Orthorhombic Au4CdHgBr8 from first principles

This crystal was derived from Ag2HgBr4 (I-42m; itself a constructed crystal) by replacing 50% of the Hg by Cd in an ordered pattern, then replacing Ag by Au.

The geometry is from r2SCAN (VASP, 500 eV cutoff) under symmetry constraints. Single-point runs followed with the hybrid HSE06 (Quantum ESPRESSO).

Computing times, on virtual CPUs of a shared Intel Xeon server
Method | k-points | One run
r2SCAN (VASP) | 4×4×3 | not given
MN15-L (VASP) | 4×4×3 | not given
ωB97X (VASP) | 2×2×2 | not given
HSE06 (Quantum ESPRESSO) | 2×2×2 | 13 min on 16 CPUs
One run is the wall time to compute the 14-atom cell from scratch, at fixed geometry with those k-points, plus any analysis of its bands, orbitals and charges, which differs between methods.

An atom moved by 1.6 Å as the cell relaxed, so its bonds may not be those that it was built with. Relaxed with PBEsol (GPAW) in place of PBEsol (VASP), this cell has proportions that differ by 3%, so its geometry is uncertain. Spin-orbit coupling is left out of the properties listed below, though the crystal holds Hg. The formation energy's elemental references include the Br2 molecule. Optical values are for the mean permittivity over polarisations, from direct transitions, broadened by 0.1 eV or more, and lack excitons, local fields and phonons. They have a k-mesh of their own (6×6×4), which can leave them a few per cent off. For HSE06 they come from the transitions of r2SCAN, all moved by the difference between the direct gaps, which can jump by a few tenths of an eV where that gap changes its k-point or its bands. The onset of absorption is not the band gap. In tests on known crystals, it was typically 23% too low in PBEsol and 8% too low in r2SCAN, but 9% too high with the hybrid HSE06.

data_Au4CdHgBr8
_symmetry_space_group_name_H-M 'Amm2'
_symmetry_Int_Tables_number 38
_cell_length_a 9.132
_cell_length_b 8.721
_cell_length_c 11.131
_cell_angle_alpha 90
_cell_angle_beta 90
_cell_angle_gamma 90
loop_
_atom_site_label
_atom_site_fract_x
_atom_site_fract_y
_atom_site_fract_z
Br1 0 0.2818 0.0835
Br2 0.5 0.2213 0.1291
Br3 0.2519 0 0.8588
Br4 0.2848 0 0.3922
Au1 0.1586 0.1655 0.2434
Cd1 0 0 0.9544
Hg1 0.5 0 0.6447

Property | r2SCAN | HSE06
Band gap (eV) | 1.77 | 2.41
Formation energy (eV/atom) | −0.428 | n/a
Volume per atom (Å³) | 31.66 | n/a
Onset of strong absorption (10 per μm), in eV | 3.65 | 4.18

In r2SCAN the valence edge is mainly Au d and Br p. In GPAW, PBEsol gives an onset of strong absorption (10 per μm) of 2.68 eV (while in VASP it gives 2.96 eV). ωB97X typically makes a semiconductor's gap 4.2 eV too wide. The hybrid ωB97X in the program VASP disagrees on the band gap, giving 7.07 eV. Local-orbital optB88-vdW in the program SIESTA disagrees on the band gap, giving 0.72 eV. LDA in the program GPAW has no result, as it relaxes the crystal to another structure. RevTPSS in the program VASP has no result, as its relaxation didn't settle in 14 steps.

At 0 K, PBEsol in the program VASP finds it unstable, with imaginary vibration at the zone centre (down to 39i cm⁻¹).